Relaxed structures: amorphous Sb40S45Te15

A learned potential made each cell by melting and quenching, and DFT then relaxed it at 0 K.

A cell of the glass, with its volume free (45 S, 40 Sb and 15 Te atoms), relaxed in r2SCAN+rVV10:
100
Lattice="14.4011 0 0 0 14.4011 0 0 0 14.4011" pbc="T T T"
Sb 0.628 0.479 0.119
Te 10.664 6.504 0.181
S 10.426 0.067 0.345
S 8.877 3.146 0.26
S 2.516 13.232 0.508
Sb 11.855 12.408 0.744
Te 5.194 3.159 0.873
S 3.648 6.362 0.986
S 3.499 9.997 1.046
Sb 13.326 4.672 1.064
Sb 12.379 8.599 1.402
Sb 1.889 8.16 1.522
Sb 7.312 10.491 1.466
Sb 7.529 0.004 1.56
Sb 11.274 1.808 1.955
Te 1.362 3.403 2.139
Sb 8.53 4.895 2.051
S 9.005 8.889 2.093
S 5.255 13.694 2.298
S 13.768 6.706 2.389
S 14.231 10.351 2.365
S 8.619 12.336 2.425
S 13.221 0.437 2.764
S 10.518 4.504 3.527
S 7.246 3.357 3.621
S 6.029 10.241 3.608
S 9.923 0.886 3.842
S 2.549 8.245 3.915
Sb 2.003 14.307 3.959
Sb 5.582 7.851 4.243
Sb 9.228 9.586 4.528
S 11.563 11.876 4.517
Sb 5.798 12.97 4.578
Sb 13.535 10.432 4.74
Sb 1.772 6.07 4.843
Te 11.693 8.191 4.752
Sb 9.2 3.01 5.001
S 8.078 7.342 5.027
Sb 12.416 14.229 5.031
S 2.42 2.008 5.21
S 3.503 12.742 5.197
S 4.058 5.316 5.475
S 0.349 13.326 5.509
S 6.622 0.821 6.059
Te 13.11 3.011 6.258
Te 4.995 8.932 6.776
S 1.334 7.324 6.913
Sb 1.053 1.553 7.196
Sb 7.74 13.376 7.27
S 10.083 0.007 7.418
Sb 7.817 7.421 7.621
Sb 4.233 6.308 7.727
S 6.552 5.328 7.766
Te 9.607 10.281 7.753
Te 10.293 6.013 7.865
S 2.428 11.503 8.051
Sb 11.574 12.528 8.17
S 3.688 0.396 8.343
Sb 14.39 5.663 8.276
Sb 11.691 8.449 8.337
Sb 5.69 1.741 8.431
Sb 11.443 2.607 8.625
Sb 4.664 12.504 8.556
Te 2.038 3.722 8.817
S 13.681 10.743 9.197
S 7.071 14.372 9.436
Te 13.306 0.741 9.806
Sb 1.172 12.043 10.045
S 12.364 4.369 10.216
Te 0.746 7.342 10.41
S 10.594 12.443 10.441
Te 6.311 8.232 10.569
Te 7.099 10.863 10.746
S 11.063 8.708 10.828
S 9.606 2.029 11.299
S 5.108 2.265 11.32
Sb 14.248 3.107 11.415
S 8.743 5.487 11.354
S 3.987 13.315 11.442
Sb 12.185 10.849 11.591
Te 2.551 10.113 11.72
S 4.434 5.478 11.915
Sb 11.383 0.459 12.118
Sb 12.867 6.927 12.161
Sb 8.558 7.605 12.6
S 1.886 1.551 12.704
Sb 6.271 3.981 12.737
Sb 10.318 4.032 12.662
Sb 5.16 11.619 12.738
Sb 4.463 0.678 13.122
Te 7.229 13.769 13.21
S 12.799 2.213 13.33
Sb 4.697 7.524 13.264
S 0.137 5.306 13.412
S 13.603 13.036 13.375
S 13.673 8.785 13.595
S 10.528 11.039 13.629
Sb 2.737 4.192 14.226
S 6.838 6.929 14.317
Sb 1.562 11.083 14.298

A cell of the glass, with its volume free (45 S, 40 Sb and 15 Te atoms), relaxed in r2SCAN+rVV10:
100
Lattice="14.3323 0 0 0 14.3323 0 0 0 14.3323" pbc="T T T"
Sb 5.743 12.591 0.031
S 8.714 3.529 0.246
Sb 5.755 4.573 0.313
S 2.432 13.668 0.27
Sb 3.013 1.736 0.67
S 0.559 2.041 1.088
Te 3.022 5.147 1.07
Sb 9.481 12.131 1.096
S 4.962 9.659 1.292
S 12.071 3.877 1.403
S 6.889 6.485 1.418
Sb 9.139 5.459 1.765
Sb 2.136 8.379 1.84
S 13.116 13.259 1.782
Sb 7.926 1.868 1.931
Sb 0.074 4.351 1.97
S 14.097 7.626 2.146
Te 9.019 9.418 2.088
Sb 11.373 1.581 2.547
S 5.974 3.192 2.534
S 1.528 10.704 2.456
S 6.53 12.725 2.457
Sb 0.524 0.07 3.018
Sb 6.529 10.329 3.148
Sb 13.573 10.499 3.33
S 9.484 2.691 3.752
Sb 4.192 5.713 3.911
S 10.805 13.295 4.085
S 2.788 7.734 4.245
Te 11.455 6.135 4.354
Te 13.303 2.003 4.535
Sb 14.305 6.774 4.571
Sb 3.792 1.736 4.818
S 2.608 4.088 4.817
S 14.225 12.397 4.904
Te 3.508 11.579 5.13
Sb 8.658 13.951 5.132
Sb 10.684 8.66 5.264
S 13.915 9.069 5.38
Sb 7.992 5.569 5.531
S 8.27 8.022 5.576
Sb 12.358 13.635 6.067
S 1.79 1.172 6.167
S 8.24 11.751 6.177
Te 5.065 13.511 6.325
S 5.487 2.566 6.435
Te 5.487 6.435 6.658
S 9.843 0.541 7.108
Sb 3.387 9.567 7.194
S 0.367 6.282 7.361
S 11.675 11.573 7.379
S 9.103 4.974 7.636
Sb 12.397 5.254 7.697
Sb 4.056 4.102 7.782
Sb 2.671 14.01 7.928
Te 11.323 8.115 8.05
S 13.815 2.934 8.238
Sb 9.516 12.511 8.189
S 1.232 10.197 8.284
S 4.986 10.795 8.61
Sb 8.624 7.264 8.687
Sb 7.639 2.237 8.769
S 3.034 1.764 9.223
Sb 0.494 8.026 9.21
S 14.218 14.063 9.178
Te 6.647 14 9.48
Te 3.125 7.041 9.594
Sb 12.19 1.187 9.669
Te 5.841 4.092 10.01
Sb 5.691 9.01 10.134
Te 8.371 10.222 10.096
Sb 13.315 11.917 10.076
S 12.561 5.532 10.163
Sb 0.097 3.914 10.393
S 11.349 13.268 10.904
S 9.011 6.381 10.96
Sb 4.584 1.181 11.133
Te 9.257 2.393 11.107
S 3.44 13.242 11.22
Te 12.052 8.969 11.297
S 13.181 2.21 11.721
Sb 8.476 14.149 12.079
Sb 9.404 8.492 12.172
S 4.9 10.116 12.19
S 0.175 11.875 12.322
Sb 1.44 14.081 12.338
Sb 2.687 6.232 12.47
S 2.878 2.505 12.704
S 5.145 6.656 12.741
Te 1.532 8.79 12.852
Sb 11.478 4.556 13.181
S 13.749 5.575 13.25
S 6.516 0.542 13.605
S 7.858 11.539 13.598
Sb 12.348 13.494 13.555
Sb 13.209 7.975 13.723
Sb 6.285 8.713 13.737
S 10.12 0.291 14.09
S 11.372 11.277 14.1
S 10.427 6.584 14.228

A cell of the glass, with its volume free (45 S, 40 Sb and 15 Te atoms), relaxed in r2SCAN+rVV10:
100
Lattice="14.2751 0 0 0 14.2751 0 0 0 14.2751" pbc="T T T"
S 10.856 11.42 0.247
Sb 11.456 5.569 0.495
Sb 8.257 1.421 0.728
Sb 3.666 11.038 0.93
Sb 2.841 7.066 0.959
S 10.155 7.701 1.247
S 2.743 2.027 1.37
S 6.152 3.551 1.393
Te 13.995 13.708 1.428
Sb 7.639 5.519 1.472
S 5.272 7.309 1.479
Te 7.335 13.123 1.544
Sb 11.984 1.381 1.708
Sb 1.178 3.898 1.739
Te 7.163 9.472 2.213
S 13.284 9.531 2.206
Te 10.032 4.032 2.399
S 2.922 12.885 2.568
S 13.202 6.116 2.721
S 2.766 9.44 2.71
Sb 4.976 0.088 3.044
Sb 12.738 11.778 3.078
Sb 11.439 8.216 3.267
Te 9.352 10.632 3.501
S 0.097 2.707 3.587
Sb 5.214 7.938 3.869
Te 2.987 5.707 4.006
S 7.253 1.885 4.187
Sb 5.371 3.571 4.446
Te 7.244 5.904 4.381
Sb 12.758 4.426 4.518
Sb 2.576 11.216 4.623
Sb 0.862 7.5 4.687
S 3.466 1.397 4.866
S 0.148 11.721 4.897
Te 5.692 12.523 5.171
Te 10.914 1.146 5.298
Sb 8.658 13.361 5.563
S 10.665 6.094 5.879
Sb 8.591 2.562 6.226
S 0.104 5.6 6.164
Sb 9.419 9.445 6.223
S 2.239 8.741 6.368
S 12.818 8.905 6.368
S 7.028 8.987 6.535
Sb 0.544 0.287 6.598
Sb 4.309 0.23 6.82
S 5.654 3.593 6.957
S 2.401 12.887 6.96
S 9.491 11.716 7.298
S 12.952 2.778 7.4
S 7.946 0.543 7.462
Sb 4.551 5.778 7.518
Sb 8.898 5.956 7.604
Sb 12.464 6.804 7.739
Sb 0.395 9.738 7.813
S 13.196 13.336 7.976
Sb 6.522 10.903 8.148
Sb 11.554 0.888 8.271
S 1.714 1.376 8.52
S 10.063 7.795 8.736
S 4.202 10.164 8.72
S 6.162 6.7 9.125
S 3.039 4.801 9.221
Te 9.29 3.585 9.29
S 0.133 7.88 9.303
Sb 0.137 3.048 9.394
Sb 4.271 2.717 9.943
Te 5.8 13.605 9.969
S 7.368 9.911 10.231
Sb 9.826 10.323 10.276
S 2.05 12.695 10.421
S 12.871 1.506 10.619
Sb 4.141 11.456 10.807
Te 12.251 5.594 10.966
Te 9.574 13.077 11.137
Sb 4.847 6.275 11.249
S 5.817 3.993 11.442
Sb 8.692 6.644 11.545
Sb 11.039 3.131 11.595
S 12.62 10.635 11.57
S 2.593 2.218 11.712
Sb 0.575 5.318 12.125
Sb 1.611 9.088 12.105
S 9.479 9.001 12.445
Sb 1.979 13.94 12.528
S 7.225 1.276 12.739
S 6.632 7.209 12.71
Sb 6.778 13.161 12.656
Sb 11.914 12.824 12.793
S 9.331 4.969 13.311
S 0.307 7.418 13.426
S 3.679 8.624 13.399
Sb 11.791 9.337 13.547
S 3.243 5.118 13.612
S 4.169 13.569 13.562
Sb 4.316 2.87 13.844
S 10.535 0.698 14.05
Te 13.468 3.085 14.023
Te 1.083 11.191 13.955

A cell of the glass, with its volume free (45 S, 40 Sb and 15 Te atoms), relaxed in r2SCAN+rVV10:
100
Lattice="14.3525 0 0 0 14.3525 0 0 0 14.3525" pbc="T T T"
S 10.535 7.526 0.112
S 5.616 5.817 0.215
Sb 4.85 3.547 0.497
Sb 9.298 4.755 0.541
Sb 1.069 10.809 0.54
Sb 5.572 11.587 0.467
S 13.05 9.844 0.763
S 7.935 2.675 0.95
S 1.858 8.197 1.114
S 9.019 10.862 1.068
S 11.361 3.674 1.451
Sb 14.283 0.57 1.696
Sb 4.545 8.168 1.986
S 4.839 0.191 2.252
Sb 14.142 7.764 2.367
S 8.133 13.866 2.51
S 7.062 8.079 2.589
S 12.17 14.003 2.613
Sb 9.061 1.794 2.935
S 9.361 5.402 3.018
Te 3.794 10.866 2.999
S 1.48 13.484 3.074
Sb 2.846 1.173 3.291
Sb 6.971 5.639 3.39
S 0.986 5.661 3.631
Sb 10.364 8.403 3.715
Sb 13.121 11.952 3.856
Sb 6.291 13.97 4.131
S 14.22 2.39 4.293
S 5.772 11.472 4.352
S 7.28 2.632 4.497
Sb 13.179 4.617 4.582
Te 10.493 11.118 4.604
S 3.965 7.563 4.911
Sb 7.793 8.68 5.109
Sb 12.262 1.018 5.314
Te 0.264 9.282 5.472
S 3.564 0.769 5.587
S 7.49 6.304 5.712
S 11.52 7.397 5.672
S 10.626 3.543 5.783
S 3.559 4.322 5.796
Sb 2.097 6.375 5.854
S 13.418 13.214 5.941
Sb 2.142 11.304 5.991
Te 9.39 14.141 6.032
Sb 8.592 2.484 6.619
Sb 4.322 9.468 6.689
Sb 2.239 2.513 6.8
S 13.853 4.896 6.972
Sb 11.587 9.31 7.213
S 9.059 9.119 7.595
Sb 7.142 12.021 7.63
S 6.385 0.012 7.928
Te 12.975 1.413 8.152
Sb 11.854 4.176 8.265
S 6.366 7.534 8.315
S 3.121 8.141 8.436
Sb 10.97 13.644 8.511
Sb 3.983 13.973 8.528
Sb 9.105 6.856 8.719
Te 1.218 11.637 8.683
S 3.686 2.115 8.769
S 5.174 11.162 8.82
Sb 5.043 5.45 8.921
Sb 0.826 8.887 8.952
Te 11.856 7.389 9.384
S 9.561 1.048 9.571
S 6.986 4.183 9.638
S 8.672 12.012 9.636
Te 1.503 4.85 10.453
Sb 6.166 8.504 10.588
Sb 7.687 14.012 10.709
Te 13.113 4.414 10.952
S 8.433 7.601 11.029
S 4.165 14.066 10.965
Te 12.454 12.572 11.138
S 4.815 6.432 11.25
Sb 4.195 11.711 11.643
Te 9.999 4.028 11.836
S 0.288 1.426 11.894
Sb 11.164 1.442 11.868
Sb 2.549 2.557 11.926
Te 1.161 9.236 11.904
Sb 0.664 13.355 12.034
Sb 6.894 4.932 12.078
S 10.238 10.292 12.253
S 6.564 11.743 12.412
S 5.61 2.868 12.571
Sb 1.843 6.701 13.097
Sb 12.419 8.401 13.079
Te 9.131 14.253 13.239
Sb 8.697 9.072 13.787
S 3.531 12.633 13.895
Sb 10.838 11.963 13.969
Te 12.679 2.496 14.14
S 5.017 9.248 14.123
S 2.371 3.634 14.154
Te 13.663 6.024 14.262
S 14.081 13.065 14.312

A cell of the glass, with its volume free (45 S, 40 Sb and 15 Te atoms), relaxed in r2SCAN+rVV10:
100
Lattice="14.4327 0 0 0 14.4327 0 0 0 14.4327" pbc="T T T"
Sb 10.869 1.082 0.146
S 1.379 3.087 0.316
Sb 8.922 7.143 0.272
Sb 12.507 11.572 0.634
S 13.055 5.425 0.666
Te 2.224 7.307 0.657
S 0.223 10.369 0.924
Sb 0.27 0.96 1.026
Te 6.074 13.017 1.169
S 9.701 4.248 1.256
Te 6.461 6.593 1.649
Sb 6.012 10.158 1.722
Sb 0.556 4.765 2.075
Sb 7.714 3.336 2.397
S 11.268 10.434 2.414
S 8.616 1.006 2.557
Sb 2.947 12.532 2.856
S 11.947 14.063 3.035
Sb 1.501 8.627 3.079
S 3.878 10.126 3.059
S 13.623 2.982 3.275
S 10.114 7.39 3.264
Sb 10.855 5.056 3.391
S 13.895 7.02 3.527
S 2.135 0.742 3.61
Sb 4.56 3.906 3.804
S 0.714 11.697 3.84
Sb 10.493 12.241 3.931
S 5.468 1.625 4.016
Sb 10.479 1.432 4.096
S 2.948 7.191 4.514
S 8.979 4.078 4.709
Sb 12.05 8.284 4.671
S 4.362 12.692 4.894
Sb 0.686 2.094 5.024
Sb 7.289 13.547 5.076
S 2.479 3.823 5.192
S 7.803 11.128 5.253
Sb 14.141 13.356 5.335
Sb 7.505 6.272 5.503
Sb 4.071 0.532 5.763
S 9.575 0.042 5.908
S 5.679 4.659 5.858
Sb 1.199 6.35 6.022
Te 12.08 11.649 6.225
Te 11.936 6.03 6.394
Sb 2.372 10.65 6.454
S 9.594 8.859 6.764
Te 5.713 8.428 6.962
Te 0.15 8.906 7.053
S 1.306 12.787 7.146
S 6.159 14.122 7.169
Sb 7.749 10.275 7.68
S 8.214 5.508 7.758
Te 3.199 5.981 8.032
Sb 8.657 1.936 8.138
S 2.334 1.879 8.18
S 10.819 3.105 8.234
Sb 10.044 7.07 8.379
S 13.464 0.446 8.481
S 3.354 10.611 8.728
S 13.75 4.03 8.984
Sb 5.363 2.452 9.422
Sb 6.104 6.989 9.497
Sb 1.258 0.204 9.599
Sb 2.385 8.494 9.589
Te 9.856 14.21 9.595
Sb 1.846 3.874 9.754
Sb 12.073 1.856 9.942
Sb 13.792 11.205 9.919
S 8.032 8.567 9.967
S 11.925 9.653 10.023
Sb 13.324 6.204 10.072
S 7.658 2.789 10.332
Te 4.621 0.022 10.79
S 4.335 3.932 11.04
S 4.432 8.143 11
S 1.016 1.926 11.443
S 12.659 12.712 11.533
Sb 10.76 11.17 11.696
S 6.844 11.566 11.688
S 11.743 5.567 11.805
Te 1.144 5.946 11.936
Te 1.336 10.245 11.86
Sb 8.439 0.592 12.053
Te 7.781 5.833 12.34
Sb 6.754 9.176 12.383
Sb 3.243 1.615 12.714
S 9.962 2.397 12.671
Sb 13.504 4.172 13.025
Sb 4.934 12.178 13.13
S 13.096 0.954 13.546
S 11.747 9.823 13.528
S 9.845 13.463 13.61
Sb 14.414 8.505 13.713
Sb 5.482 5.035 13.761
Te 2.025 13.742 13.883
S 4.69 9.809 14.081
S 8.412 9.543 14.223
Te 6.206 2.373 14.386

A cell of the glass, with its volume free (45 S, 40 Sb and 15 Te atoms), relaxed in r2SCAN+rVV10:
100
Lattice="14.3509 0 0 0 14.3509 0 0 0 14.3509" pbc="T T T"
S 10.655 0.583 0.064
Sb 0.887 1.868 0.24
S 10.448 5.534 0.177
Sb 8.563 8.254 0.151
Sb 9.403 12.773 0.334
S 7.218 10.3 0.529
Sb 14.1 11.229 0.527
S 7.175 13.863 0.764
S 13.82 3.748 1.046
Te 11.093 9.382 1.02
S 3.529 14.04 1.282
Sb 10.458 3.495 1.645
S 7.979 3.115 1.741
Te 13.699 14.304 1.773
Sb 1.189 5.365 1.911
S 4.233 3.396 1.954
S 13.832 7.114 2.236
S 1.644 11.021 2.199
Sb 5.521 5.383 2.539
S 7.904 7.637 2.498
Te 3.648 7.617 2.583
Sb 6.248 9.409 2.779
Sb 1.853 13.404 2.986
Te 9.928 12.502 3.178
S 1.635 2.08 3.377
S 10.835 5.016 3.537
Sb 7.679 14.25 3.538
S 6.001 12.4 3.59
Sb 13.622 2.113 4.184
Sb 3.948 2.445 4.256
Sb 13.235 9.793 4.253
S 10.306 1.608 4.376
S 11.505 8.168 4.866
S 0.964 8.754 5.145
S 3.839 4.626 5.211
Sb 8.602 6.839 5.268
S 7.847 4.378 5.38
Sb 10.337 3.754 5.617
Te 6.057 8.033 5.701
Te 13.664 14.087 5.708
Sb 0.719 6.392 5.786
Sb 6.226 12.137 6.048
S 3.946 13.135 6.109
Sb 10.713 14.096 6.061
S 7.678 14.134 6.154
S 12.741 11.07 6.322
S 13.786 3.46 6.405
S 9.122 10.376 6.559
Sb 11.292 9.168 7.136
S 2.336 1.649 7.165
S 2.443 6.76 7.475
S 13.324 6.945 7.536
Sb 1.9 10.825 7.54
S 5.689 2.344 7.61
S 9.338 6.995 7.652
Sb 3.672 3.852 7.795
Sb 13.821 1.602 8.032
Sb 7.442 3.999 8.114
Sb 7.757 9.039 8.104
Te 10.837 1.598 8.222
S 5.749 5.791 8.343
Sb 3.533 14.162 8.311
S 4.07 10.073 8.454
Sb 11.966 5.266 8.853
S 1.523 12.892 8.916
Sb 9.482 12.476 9.078
S 6.992 11.688 9.173
S 0.654 9.623 9.339
Sb 0.908 7.14 9.482
S 12.241 12.958 9.562
S 13.932 3.975 9.748
Te 9.932 9.996 10.411
S 7.112 3.5 10.747
Sb 3.45 9.799 10.818
Te 3.232 3.421 10.865
Sb 5.65 5.582 10.91
Te 12.185 7.075 10.938
Sb 12.647 11.025 10.936
S 3.108 7.321 10.977
Sb 5.387 1.679 11.092
Te 8.485 6.628 11.114
Te 8.698 14.147 11.251
S 5.757 9.101 11.442
S 10.857 3.268 11.452
Sb 6.998 11.225 11.658
Te 4.691 12.894 11.92
Sb 11.464 0.177 11.999
Sb 13.1 4.122 12.152
S 14.044 1.766 12.425
Sb 9.065 4.477 12.739
Te 1.219 12.65 12.924
S 11.918 12.249 12.973
S 5.362 2.166 13.528
S 0.315 9.189 13.569
S 1.771 5.788 13.909
Sb 7.728 1.7 14.019
Sb 3.411 7.629 13.973
Te 5.841 6.097 14.109
Sb 12.974 7.531 14.303
Sb 3.524 11.929 14.341
